Relaxed structures from a DFT study of these cases:
- Pd (Fm-3m)
- pseudomorphic Pd on Ir(100)

They can include metastable forms and reference structures, such as a clean host or a free molecule. Learned potentials proposed many of the starting structures, and made any amorphous part.

Whole layers (Ir9Pd), relaxed in r2SCAN+rVV10 with the first 2 atoms held:
10
Lattice="2.7111 0 0 0 2.7111 0 0 0 37.3" pbc="T T F"
Ir 0 0 2
Ir 1.355 1.355 3.917
Ir 0 0 5.828
Ir 1.355 1.355 7.759
Ir 0 0 9.671
Ir 1.355 1.355 11.581
Ir 0 0 13.502
Ir 1.355 1.355 15.44
Ir 0 0 17.299
Pd 1.355 1.355 19.222

Whole layers (Ir9Pd), relaxed in PBEsol with the first 2 atoms held:
10
Lattice="2.7085 0 0 0 2.7085 0 0 0 37.2649" pbc="T T F"
Ir 0 0 1.998
Ir 1.354 1.354 3.913
Ir 0 0 5.82
Ir 1.354 1.354 7.749
Ir 0 0 9.66
Ir 1.354 1.354 11.567
Ir 0 0 13.485
Ir 1.354 1.354 15.421
Ir 0 0 17.279
Pd 1.354 1.354 19.183

Whole layers (Ir9Pd), relaxed in rev-vdW-DF2 with the first 2 atoms held:
10
Lattice="2.7288 0 0 0 2.7288 0 0 0 37.5443" pbc="T T F"
Ir 0 0 2.013
Ir 1.364 1.364 3.943
Ir 0 0 5.864
Ir 1.364 1.364 7.808
Ir 0 0 9.732
Ir 1.364 1.364 11.654
Ir 0 0 13.587
Ir 1.364 1.364 15.536
Ir 0 0 17.408
Pd 1.364 1.364 19.341

Whole layers (Ir9Pd), relaxed in RPBE with the first 2 atoms held:
10
Lattice="2.7481 0 0 0 2.7481 0 0 0 37.8099" pbc="T T F"
Ir 0 0 2.027
Ir 1.374 1.374 3.97
Ir 0 0 5.904
Ir 1.374 1.374 7.862
Ir 0 0 9.799
Ir 1.374 1.374 11.734
Ir 0 0 13.68
Ir 1.374 1.374 15.645
Ir 0 0 17.526
Pd 1.374 1.374 19.49

Whole layers (Ir9Pd2), relaxed in r2SCAN+rVV10 with the first 2 atoms held:
11
Lattice="2.7111 0 0 0 2.7111 0 0 0 37.3" pbc="T T F"
Ir 0 0 2
Ir 1.355 1.355 3.917
Ir 0 0 5.828
Ir 1.355 1.355 7.76
Ir 0 0 9.671
Ir 1.355 1.355 11.582
Ir 2.711 2.711 13.502
Ir 1.355 1.355 15.436
Ir 2.711 2.711 17.299
Pd 1.355 1.355 19.244
Pd 2.71 2.71 21.228

Whole layers (Ir9Pd2), relaxed in PBEsol with the first 2 atoms held:
11
Lattice="2.7085 0 0 0 2.7085 0 0 0 37.2649" pbc="T T F"
Ir 0 0 1.998
Ir 1.354 1.354 3.913
Ir 0 0 5.82
Ir 1.355 1.355 7.748
Ir 0 0 9.658
Ir 1.355 1.355 11.566
Ir 0 0 13.482
Ir 1.355 1.355 15.414
Ir 0.001 0.001 17.276
Pd 1.355 1.355 19.21
Pd 0.002 0.002 21.168

Whole layers (Ir9Pd2), relaxed in rev-vdW-DF2 with the first 2 atoms held:
11
Lattice="2.7288 0 0 0 2.7288 0 0 0 37.5443" pbc="T T F"
Ir 0 0 2.013
Ir 1.364 1.364 3.943
Ir 0.001 0.001 5.864
Ir 1.366 1.366 7.807
Ir 0.002 0.002 9.731
Ir 1.367 1.367 11.654
Ir 0.003 0.003 13.585
Ir 1.367 1.367 15.531
Ir 0.003 0.003 17.408
Pd 1.368 1.368 19.365
Pd 0.004 0.004 21.357

Whole layers (Ir9Pd2), relaxed in RPBE with the first 2 atoms held:
11
Lattice="2.7481 0 0 0 2.7481 0 0 0 37.8099" pbc="T T F"
Ir 0 0 2.027
Ir 1.374 1.374 3.97
Ir 0 0 5.904
Ir 1.375 1.375 7.862
Ir 0.001 0.001 9.8
Ir 1.375 1.375 11.736
Ir 0.001 0.001 13.681
Ir 1.375 1.375 15.642
Ir 0.001 0.001 17.528
Pd 1.375 1.375 19.516
Pd 0 0 21.563

Whole layers (Ir9Pd3), relaxed in r2SCAN+rVV10 with the first 2 atoms held:
12
Lattice="2.7111 0 0 0 2.7111 0 0 0 37.3" pbc="T T F"
Ir 0 0 2
Ir 1.355 1.355 3.917
Ir 0 0 5.828
Ir 1.356 1.356 7.758
Ir 0 0 9.669
Ir 1.356 1.356 11.581
Ir 0 0 13.5
Ir 1.356 1.356 15.432
Ir 0 0 17.294
Pd 1.355 1.355 19.244
Pd 0 0 21.248
Pd 1.355 1.355 23.233

Whole layers (Ir9Pd3), relaxed in PBEsol with the first 2 atoms held:
12
Lattice="2.7085 0 0 0 2.7085 0 0 0 37.2649" pbc="T T F"
Ir 0 0 1.998
Ir 1.354 1.354 3.913
Ir 0 0 5.821
Ir 1.354 1.354 7.75
Ir 0 0 9.66
Ir 1.354 1.354 11.569
Ir 2.708 2.708 13.487
Ir 1.354 1.354 15.417
Ir 2.708 2.708 17.279
Pd 1.354 1.354 19.222
Pd 2.708 2.708 21.213
Pd 1.354 1.354 23.166

Whole layers (Ir9Pd3), relaxed in rev-vdW-DF2 with the first 2 atoms held:
12
Lattice="2.7288 0 0 0 2.7288 0 0 0 37.5443" pbc="T T F"
Ir 0 0 2.013
Ir 1.364 1.364 3.943
Ir 0 0 5.864
Ir 1.365 1.365 7.808
Ir 0 0 9.732
Ir 1.365 1.365 11.655
Ir 0 0 13.588
Ir 1.365 1.365 15.532
Ir 0 0 17.407
Pd 1.365 1.365 19.373
Pd 0 0 21.391
Pd 1.365 1.365 23.382

Whole layers (Ir9Pd3), relaxed in RPBE with the first 2 atoms held:
12
Lattice="2.7481 0 0 0 2.7481 0 0 0 37.8099" pbc="T T F"
Ir 0 0 2.027
Ir 1.374 1.374 3.97
Ir 0 0 5.905
Ir 1.374 1.374 7.864
Ir 0 0 9.801
Ir 1.374 1.374 11.739
Ir 0 0 13.685
Ir 1.374 1.374 15.645
Ir 0 0 17.529
Pd 1.374 1.374 19.525
Pd 0 0 21.601
Pd 1.374 1.374 23.647

Whole layers (Ir9Pd), relaxed in r2SCAN+rVV10 with the first 2 atoms held:
10
Lattice="2.7111 0 0 0 2.7111 0 0 0 37.3" pbc="T T F"
Ir 0 0 2
Ir 1.355 1.355 3.917
Ir 0 0 5.828
Ir 1.355 1.355 7.757
Ir 0 0 9.667
Ir 1.355 1.355 11.581
Ir 0 0 13.513
Ir 1.355 1.355 15.38
Pd 0 0 17.363
Ir 1.355 1.355 19.271

Whole layers (Ir9Pd), relaxed in PBEsol with the first 2 atoms held:
10
Lattice="2.7085 0 0 0 2.7085 0 0 0 37.2649" pbc="T T F"
Ir 0 0 1.998
Ir 1.354 1.354 3.913
Ir 0 0 5.821
Ir 1.354 1.354 7.748
Ir 0 0 9.657
Ir 1.354 1.354 11.569
Ir 0 0 13.498
Ir 1.354 1.354 15.365
Pd 0 0 17.34
Ir 1.354 1.354 19.238

Whole layers (Ir9Pd), relaxed in rev-vdW-DF2 with the first 2 atoms held:
10
Lattice="2.7288 0 0 0 2.7288 0 0 0 37.5443" pbc="T T F"
Ir 0 0 2.013
Ir 1.364 1.364 3.943
Ir 0 0 5.865
Ir 1.364 1.364 7.806
Ir 0 0 9.729
Ir 1.364 1.364 11.655
Ir 0 0 13.599
Ir 1.364 1.364 15.48
Pd 0 0 17.473
Ir 1.364 1.364 19.396

Whole layers (Ir9Pd), relaxed in RPBE with the first 2 atoms held:
10
Lattice="2.7481 0 0 0 2.7481 0 0 0 37.8099" pbc="T T F"
Ir 0 0 2.027
Ir 1.374 1.374 3.97
Ir 0 0 5.905
Ir 1.374 1.374 7.861
Ir 0 0 9.797
Ir 1.374 1.374 11.737
Ir 0 0 13.696
Ir 1.374 1.374 15.586
Pd 0 0 17.614
Ir 1.374 1.374 19.566
